Relaxed surfaces of TaGe4Si12Mo7 (P4/mmm)

Miller indices refer to the conventional cell with roughly a = 3.2 Å, c = 31.8 Å. A slab's termination, or an adsorbate's site, needn't be the most stable one. Unless it was free, the lattice is the bulk crystal's, which may come from another functional.

A (001) slab (4 Ge, 7 Mo, 12 Si and 1 Ta atoms), relaxed in r2SCAN with the first 16 atoms held:
24
Lattice="3.2361 0 0 0 3.2361 0 0 0 45.3431" pbc="T T F"
Mo 1.618 1.618 12.811
Si 0 0 14.094
Si 1.618 1.618 15.423
Mo 0 0 16.701
Si 1.618 1.618 17.987
Si 0 0 19.315
Mo 1.618 1.618 20.592
Si 0 0 21.882
Ge 1.618 1.618 23.287
Ta 0 0 24.715
Ge 1.618 1.618 26.142
Si 0 0 27.547
Mo 1.618 1.618 28.837
Si 0 0 30.114
Si 1.618 1.618 31.442
Mo 0 0 32.728
Ge 1.618 1.618 7.448
Mo 0 0 8.846
Ge 1.618 1.618 10.124
Si 0 0 11.525
Si 1.618 1.618 34.026
Si 0 0 35.315
Mo 1.618 1.618 36.595
Si 0 0 37.786

A (001) slab (4 Ge, 7 Mo, 12 Si and 1 Ta atoms), relaxed in r2SCAN with the first 17 atoms held:
24
Lattice="3.2361 0 0 0 3.2361 0 0 0 45.343" pbc="T T F"
Mo 0 0 12.631
Si 1.618 1.618 13.909
Si 0 0 15.238
Mo 1.618 1.618 16.521
Si 0 0 17.796
Ge 1.618 1.618 19.201
Mo 0 0 20.541
Ge 1.618 1.618 21.882
Si 0 0 23.286
Mo 1.618 1.618 24.562
Si 0 0 25.845
Si 1.618 1.618 27.173
Mo 0 0 28.452
Si 1.618 1.618 29.737
Si 0 0 31.066
Mo 1.618 1.618 32.343
Si 0 0 33.632
Si 0 0 7.568
Mo 1.618 1.618 8.764
Si 0 0 10.04
Si 1.618 1.618 11.328
Ge 1.618 1.618 35.051
Ta 0 0 36.437
Ge 1.618 1.618 37.918

A (110) slab (20 Ge, 35 Mo, 60 Si and 5 Ta atoms), relaxed in r2SCAN:
120
Lattice="4.5766 0 0 0 31.8476 0 0 0 24.0531" pbc="T T F"
Ge 2.288 1.431 7.098
Ge 2.288 30.417 7.098
Ge 2.288 14.589 7.299
Ge 2.288 17.259 7.299
Ta 0 0 7.475
Si 0 2.868 7.487
Si 2.288 6.754 7.532
Si 2.288 9.257 7.533
Si 0 10.616 7.532
Si 0 13.106 7.462
Mo 0 15.924 7.477
Si 0 18.742 7.462
Si 0 21.231 7.532
Si 2.288 22.591 7.533
Si 2.288 25.094 7.532
Si 0 28.98 7.487
Mo 2.288 4.157 7.57
Si 0 5.388 7.552
Mo 0 8.007 7.599
Mo 2.288 11.862 7.586
Mo 2.288 19.985 7.586
Mo 0 23.841 7.599
Si 0 26.46 7.552
Mo 2.288 27.691 7.57
Ta 2.288 0 9.568
Ge 0 1.433 9.691
Si 2.288 2.815 9.667
Si 2.288 13.191 9.696
Ge 0 14.583 9.682
Mo 2.288 15.924 9.691
Ge 0 17.265 9.682
Si 2.288 18.657 9.696
Si 2.288 29.032 9.667
Ge 0 30.414 9.691
Mo 0 4.123 9.795
Si 2.288 5.387 9.764
Si 0 6.723 9.758
Mo 2.288 8.009 9.796
Si 0 9.291 9.758
Si 2.288 10.624 9.76
Mo 0 11.902 9.785
Mo 0 19.945 9.785
Si 2.288 21.224 9.76
Si 0 22.557 9.758
Mo 2.288 23.839 9.796
Si 0 25.124 9.758
Si 2.288 26.461 9.764
Mo 0 27.725 9.795
Ta 0 0 12.027
Ge 2.288 1.393 12.027
Si 0 2.796 12.027
Mo 2.288 4.086 12.027
Si 0 5.398 12.027
Si 2.288 6.702 12.027
Mo 0 8.009 12.027
Si 2.288 9.311 12.027
Si 0 10.618 12.027
Mo 2.288 11.92 12.027
Si 0 13.208 12.027
Ge 2.288 14.589 12.027
Mo 0 15.924 12.027
Ge 2.288 17.259 12.027
Si 0 18.639 12.027
Mo 2.288 19.928 12.027
Si 0 21.229 12.027
Si 2.288 22.536 12.027
Mo 0 23.839 12.027
Si 2.288 25.146 12.027
Si 0 26.45 12.027
Mo 2.288 27.762 12.027
Si 0 29.051 12.027
Ge 2.288 30.454 12.027
Mo 0 4.123 14.258
Si 2.288 5.387 14.289
Si 0 6.723 14.295
Mo 2.288 8.009 14.257
Si 0 9.291 14.295
Si 2.288 10.624 14.293
Mo 0 11.902 14.268
Mo 0 19.945 14.268
Si 2.288 21.224 14.293
Si 0 22.557 14.295
Mo 2.288 23.839 14.257
Si 0 25.124 14.295
Si 2.288 26.461 14.289
Mo 0 27.725 14.258
Ge 0 1.433 14.362
Si 2.288 2.815 14.386
Si 2.288 13.191 14.357
Ge 0 14.583 14.371
Mo 2.288 15.924 14.363
Ge 0 17.265 14.371
Si 2.288 18.657 14.357
Si 2.288 29.032 14.386
Ge 0 30.414 14.362
Ta 2.288 0 14.486
Mo 2.288 4.157 16.484
Si 0 5.388 16.501
Si 2.288 6.754 16.521
Mo 0 8.007 16.454
Si 2.288 9.257 16.52
Si 0 10.616 16.521
Mo 2.288 11.862 16.467
Mo 2.288 19.985 16.467
Si 0 21.231 16.521
Si 2.288 22.591 16.52
Mo 0 23.841 16.454
Si 2.288 25.094 16.521
Si 0 26.46 16.501
Mo 2.288 27.691 16.484
Ta 0 0 16.578
Si 0 2.868 16.566
Si 0 13.106 16.591
Mo 0 15.924 16.576
Si 0 18.742 16.591
Si 0 28.98 16.566
Ge 2.288 14.589 16.754
Ge 2.288 17.259 16.754
Ge 2.288 1.431 16.955
Ge 2.288 30.417 16.955

A (111) slab (20 Ge, 35 Mo, 60 Si and 5 Ta atoms), relaxed in r2SCAN with the first 44 atoms held:
120
Lattice="4.5766 0 0 2.2883 31.9297 0 0 0 26.2096" pbc="T T F"
Mo 2.288 19.565 11.059
Si 4.577 20.845 11.151
Si 2.288 22.17 11.247
Mo 4.577 23.445 11.338
Si 2.288 24.727 11.43
Si 4.577 26.052 11.526
Mo 2.288 27.326 11.617
Si 4.577 28.612 11.709
Ge 2.288 30.013 11.81
Ta 4.577 31.438 11.912
Ge 4.577 0.932 12.015
Si 2.288 2.333 12.115
Mo 4.577 3.62 12.208
Si 2.288 4.894 12.299
Si 4.577 6.218 12.395
Mo 2.288 7.501 12.487
Si 4.577 8.776 12.578
Si 2.288 10.101 12.674
Mo 4.577 11.381 12.766
Si 2.288 12.653 12.857
Ge 4.577 14.054 12.958
Mo 2.288 15.391 13.054
Ge 4.577 16.728 13.15
Si 2.288 18.129 13.25
Mo 4.577 19.401 13.342
Si 2.288 20.681 13.434
Si 4.577 22.006 13.529
Mo 2.288 23.281 13.621
Si 4.577 24.563 13.713
Si 2.288 25.888 13.808
Mo 4.577 27.162 13.899
Si 2.288 28.448 13.992
Ge 4.577 29.849 14.093
Ta 2.288 31.274 14.195
Ge 2.288 0.768 14.297
Si 4.577 2.169 14.398
Mo 2.288 3.456 14.49
Si 4.577 4.73 14.582
Si 2.288 6.054 14.677
Mo 4.577 7.337 14.769
Si 2.288 8.612 14.861
Si 4.577 9.937 14.956
Mo 2.288 11.217 15.048
Si 4.577 12.489 15.139
Ge 4.577 1.282 7.502
Si 2.288 2.834 7.592
Mo 4.577 3.937 7.785
Si 2.288 5.23 7.814
Si 4.577 6.574 7.911
Mo 2.288 7.813 8.073
Si 4.577 9.082 8.086
Si 2.288 10.419 8.18
Ge 4.577 14.401 8.242
Mo 4.577 11.662 8.332
Si 2.288 12.911 8.299
Ge 4.577 17.058 8.436
Mo 2.288 15.712 8.516
Si 2.288 18.515 8.683
Mo 4.577 19.751 8.889
Si 2.288 21.004 8.922
Si 4.577 22.355 9.012
Mo 2.288 23.6 9.175
Si 4.577 24.856 9.18
Si 2.288 26.214 9.306
Ge 4.577 30.147 9.3
Ge 2.288 1.072 9.497
Mo 4.577 27.458 9.459
Si 2.288 28.738 9.456
Ta 2.288 31.629 9.643
Si 4.577 2.485 9.84
Mo 2.288 3.797 9.985
Si 4.577 5.057 10.045
Si 2.288 6.38 10.137
Mo 4.577 7.658 10.252
Si 2.288 8.939 10.313
Si 4.577 10.266 10.406
Mo 2.288 11.536 10.529
Si 4.577 12.831 10.533
Ge 2.288 14.22 10.623
Mo 4.577 15.555 10.728
Ge 2.288 16.896 10.809
Si 4.577 18.288 10.914
Ge 2.288 13.886 15.297
Mo 4.577 15.226 15.373
Ge 2.288 16.56 15.48
Si 4.577 17.952 15.571
Mo 2.288 19.242 15.577
Si 4.577 20.514 15.697
Si 2.288 21.835 15.795
Mo 4.577 23.117 15.848
Si 2.288 24.385 15.977
Si 4.577 25.709 16.077
Mo 2.288 26.974 16.116
Si 4.577 28.267 16.334
Ge 2.288 29.608 16.324
Mo 4.577 3.317 16.632
Si 2.288 2.093 16.664
Ta 4.577 31.027 16.666
Si 2.288 4.582 16.825
Ge 4.577 0.722 16.911
Si 4.577 5.918 16.926
Mo 2.288 7.186 16.934
Si 4.577 8.439 17.09
Si 2.288 9.784 17.188
Mo 4.577 11.04 17.206
Si 2.288 12.269 17.421
Ge 4.577 13.723 17.648
Mo 2.288 15.07 17.588
Si 2.288 17.867 17.803
Mo 4.577 19.116 17.773
Ge 4.577 16.385 17.859
Si 2.288 20.353 17.93
Si 4.577 21.709 18.023
Mo 2.288 22.961 18.037
Si 4.577 24.216 18.215
Si 2.288 25.546 18.29
Mo 4.577 26.805 18.339
Si 2.288 28.035 18.45
Ta 2.288 30.685 18.597
Ge 4.577 29.533 19.046

A (112) slab (20 Ge, 35 Mo, 60 Si and 5 Ta atoms), relaxed in r2SCAN:
120
Lattice="4.5766 0 0 0 32.1748 0 0 0 27.7091" pbc="T T F"
Si 0 18.846 7.272
Mo 2.288 19.74 7.76
Si 0 21.092 7.904
Si 2.288 22.338 8.1
Mo 0 23.602 8.34
Si 2.288 24.854 8.467
Si 0 26.185 8.666
Mo 2.288 27.407 8.85
Ge 2.288 30.187 8.753
Ge 0 14.425 8.864
Si 0 28.686 8.952
Ge 2.288 0.816 9.169
Mo 2.288 15.464 9.381
Ta 0 31.529 9.353
Ge 0 16.821 9.456
Si 2.288 18.107 9.612
Si 0 2.189 9.773
Mo 0 19.448 9.925
Mo 2.288 3.448 10.034
Si 2.288 20.678 10.093
Si 0 4.669 10.195
Si 0 22.003 10.291
Si 2.288 6.018 10.385
Mo 2.288 23.277 10.504
Mo 0 7.252 10.614
Si 2.288 8.517 10.739
Si 0 24.549 10.66
Si 0 9.849 10.919
Si 2.288 25.873 10.852
Mo 0 27.119 11.061
Si 2.288 28.429 11.121
Mo 2.288 11.083 11.186
Si 0 12.325 11.203
Ge 2.288 13.704 11.199
Ge 0 29.791 11.34
Ta 2.288 31.228 11.416
Mo 0 15.134 11.571
Ge 0 0.452 11.75
Ge 2.288 16.425 11.758
Si 2.288 1.822 11.923
Si 0 17.788 11.936
Mo 2.288 19.075 12.142
Mo 0 3.096 12.233
Si 0 20.362 12.322
Si 2.288 4.35 12.386
Si 2.288 21.66 12.52
Si 0 5.676 12.569
Mo 0 22.954 12.715
Mo 2.288 6.94 12.791
Si 0 8.22 12.937
Si 2.288 24.243 12.9
Si 2.288 9.533 13.148
Si 0 25.533 13.086
Mo 0 10.791 13.339
Mo 2.288 26.834 13.274
Si 2.288 12.086 13.468
Si 0 28.109 13.457
Ge 0 13.462 13.64
Ge 2.288 29.495 13.656
Mo 2.288 14.785 13.855
Ta 0 30.873 13.855
Ge 2.288 0.076 14.053
Ge 0 16.109 14.069
Si 2.288 17.485 14.241
Si 0 1.462 14.252
Mo 2.288 2.736 14.435
Mo 0 18.779 14.37
Si 0 4.038 14.623
Si 2.288 20.038 14.561
Si 2.288 5.328 14.809
Si 0 21.351 14.772
Mo 2.288 22.631 14.918
Mo 0 6.617 14.994
Si 0 23.895 15.14
Si 2.288 7.911 15.189
Si 2.288 25.221 15.323
Si 0 9.209 15.387
Mo 0 26.474 15.476
Mo 2.288 10.496 15.567
Si 0 11.783 15.773
Si 2.288 27.749 15.787
Ge 2.288 13.146 15.951
Ge 0 29.119 15.959
Mo 0 14.437 16.138
Ta 2.288 30.518 16.293
Ge 0 31.954 16.369
Ge 2.288 15.867 16.51
Si 0 17.246 16.506
Mo 2.288 18.487 16.523
Si 2.288 1.142 16.588
Mo 0 2.452 16.648
Si 0 19.722 16.791
Si 2.288 3.698 16.857
Si 0 5.022 17.049
Si 2.288 21.054 16.97
Mo 0 22.319 17.095
Mo 2.288 6.294 17.205
Si 2.288 23.553 17.324
Si 0 7.568 17.418
Si 0 24.902 17.514
Si 2.288 8.893 17.616
Mo 2.288 26.123 17.675
Mo 0 10.123 17.784
Si 0 27.382 17.937
Si 2.288 11.464 18.097
Ge 0 12.749 18.253
Mo 2.288 14.107 18.328
Ta 0 30.217 18.356
Ge 2.288 28.755 18.54
Si 0 0.885 18.758
Ge 0 15.146 18.845
Mo 2.288 2.164 18.859
Si 0 3.385 19.043
Ge 2.288 31.559 18.956
Si 2.288 4.717 19.243
Mo 0 5.969 19.369
Si 2.288 7.233 19.609
Si 0 8.479 19.805
Mo 2.288 9.831 19.95
Si 0 10.725 20.437
